Relaxed surfaces of MgNi2Ge2 (Cmcm)

Miller indices refer to the conventional cell with roughly a = 6.5 Å, b = 5.3 Å, c = 8.8 Å. A slab's termination, or an adsorbate's site, needn't be the most stable one. Unless it was free, the lattice is the bulk crystal's, which may come from another functional.

A (001) slab with CH added as an adsorbate (1 C, 16 Ge, 1 H, 8 Mg and 16 Ni atoms), relaxed in RPBE with the first 22 atoms held:
42
Lattice="5.3911 6.6282 0 -5.3911 6.6282 0 0 0 23.4317" pbc="T T F"
Mg -1.261 6.628 6.453
Mg 4.13 6.628 6.453
Ge -3.765 6.628 7.209
Ge 1.626 6.628 7.209
Ge -1.008 3.314 7.296
Ge -1.008 9.942 7.296
Ni 0.007 1.344 8.256
Ni -2.652 4.714 8.252
Ni 2.739 4.714 8.252
Ni 0.007 5.284 8.256
Ni 0.007 7.972 8.256
Ni -2.652 8.542 8.252
Ni 2.739 8.542 8.252
Ni 0.007 11.912 8.256
Ge 1.058 3.314 9.064
Ge 1.058 9.942 9.064
Ge -1.639 6.628 9.317
Ge 3.752 6.628 9.317
Mg -1.572 3.314 10.444
Mg -1.572 9.942 10.444
Mg -4.267 6.628 10.488
Mg 1.124 6.628 10.488
Ge 1.078 3.233 11.64
Ge 1.04 9.781 11.607
Ge -1.648 6.552 11.846
Ge 3.726 6.49 11.904
Ni -2.709 4.563 12.613
Ni 0.008 5.129 12.607
Ni 0.086 11.751 12.613
Ni 0.043 1.281 12.71
Ni 2.673 8.432 12.704
Ni -2.697 8.489 12.694
Ni 2.709 4.527 12.784
Ni 0.076 7.858 12.754
Ge -1.087 3.212 13.627
Ge -3.698 6.511 13.655
Ge -1.014 9.821 13.667
Ge 1.603 6.492 13.866
Mg 1.47 9.909 14.475
Mg 1.381 3.212 14.631
C 2.416 5.058 14.865
H 3.318 5.353 15.425

A (001) slab with CH added as an adsorbate (1 C, 16 Ge, 1 H, 8 Mg and 16 Ni atoms), relaxed in RPBE with the first 22 atoms held:
42
Lattice="5.3911 6.6282 0 -5.3911 6.6282 0 0 0 23.4317" pbc="T T F"
Mg -1.261 6.628 6.453
Mg 4.13 6.628 6.453
Ge -3.765 6.628 7.209
Ge 1.626 6.628 7.209
Ge -1.008 3.314 7.296
Ge -1.008 9.942 7.296
Ni 0.007 1.344 8.256
Ni -2.652 4.714 8.252
Ni 2.739 4.714 8.252
Ni 0.007 5.284 8.256
Ni 0.007 7.972 8.256
Ni -2.652 8.542 8.252
Ni 2.739 8.542 8.252
Ni 0.007 11.912 8.256
Ge 1.058 3.314 9.064
Ge 1.058 9.942 9.064
Ge -1.639 6.628 9.317
Ge 3.752 6.628 9.317
Mg -1.572 3.314 10.444
Mg -1.572 9.942 10.444
Mg -4.267 6.628 10.488
Mg 1.124 6.628 10.488
Ge 1.055 3.265 11.626
Ge 1.048 9.937 11.596
Ge 3.806 6.749 11.843
Ge -1.697 6.72 11.917
Ni 2.722 4.734 12.54
Ni -2.7 4.692 12.615
Ni 0.033 5.251 12.621
Ni 0.009 11.866 12.604
Ni 0.038 8.058 12.705
Ni 2.703 8.647 12.719
Ni 0.052 1.413 12.964
Ni -2.756 8.63 12.96
Ge 1.694 6.658 13.628
Ge -1.064 10.019 13.701
Ge -1.095 3.402 13.773
Ge -3.767 6.289 13.944
C -3.967 8.124 14.436
Mg 1.427 3.773 14.496
Mg 1.437 9.95 14.509
H 1.269 1.621 15.525

A (001) slab (16 Ge, 8 Mg and 16 Ni atoms), relaxed in RPBE with the first 22 atoms held:
40
Lattice="5.3911 6.6282 0 -5.3911 6.6282 0 0 0 23.4317" pbc="T T F"
Mg -1.261 6.628 6.453
Mg 4.13 6.628 6.453
Ge -3.765 6.628 7.209
Ge 1.626 6.628 7.209
Ge -1.008 3.314 7.296
Ge -1.008 9.942 7.296
Ni 0.007 1.344 8.256
Ni -2.652 4.714 8.252
Ni 2.739 4.714 8.252
Ni 0.007 5.284 8.256
Ni 0.007 7.972 8.256
Ni -2.652 8.542 8.252
Ni 2.739 8.542 8.252
Ni 0.007 11.912 8.256
Ge 1.058 3.314 9.064
Ge 1.058 9.942 9.064
Ge -1.639 6.628 9.317
Ge 3.752 6.628 9.317
Mg -1.572 3.314 10.444
Mg -1.572 9.942 10.444
Mg -4.267 6.628 10.488
Mg 1.124 6.628 10.488
Ge 1.055 3.327 11.612
Ge 1.056 9.955 11.611
Ge -1.639 6.644 11.868
Ge 3.753 6.643 11.868
Ni 0.043 1.418 12.68
Ni -2.69 4.673 12.668
Ni 2.701 4.673 12.668
Ni 0.045 5.242 12.679
Ni 0.043 8.045 12.68
Ni -2.689 8.614 12.677
Ni 2.703 8.614 12.676
Ni 0.046 11.87 12.678
Ge -3.703 6.645 13.639
Ge 1.687 6.644 13.639
Ge -1.076 3.333 13.73
Ge -1.075 9.96 13.728
Mg 1.433 3.337 14.471
Mg 1.433 9.964 14.47
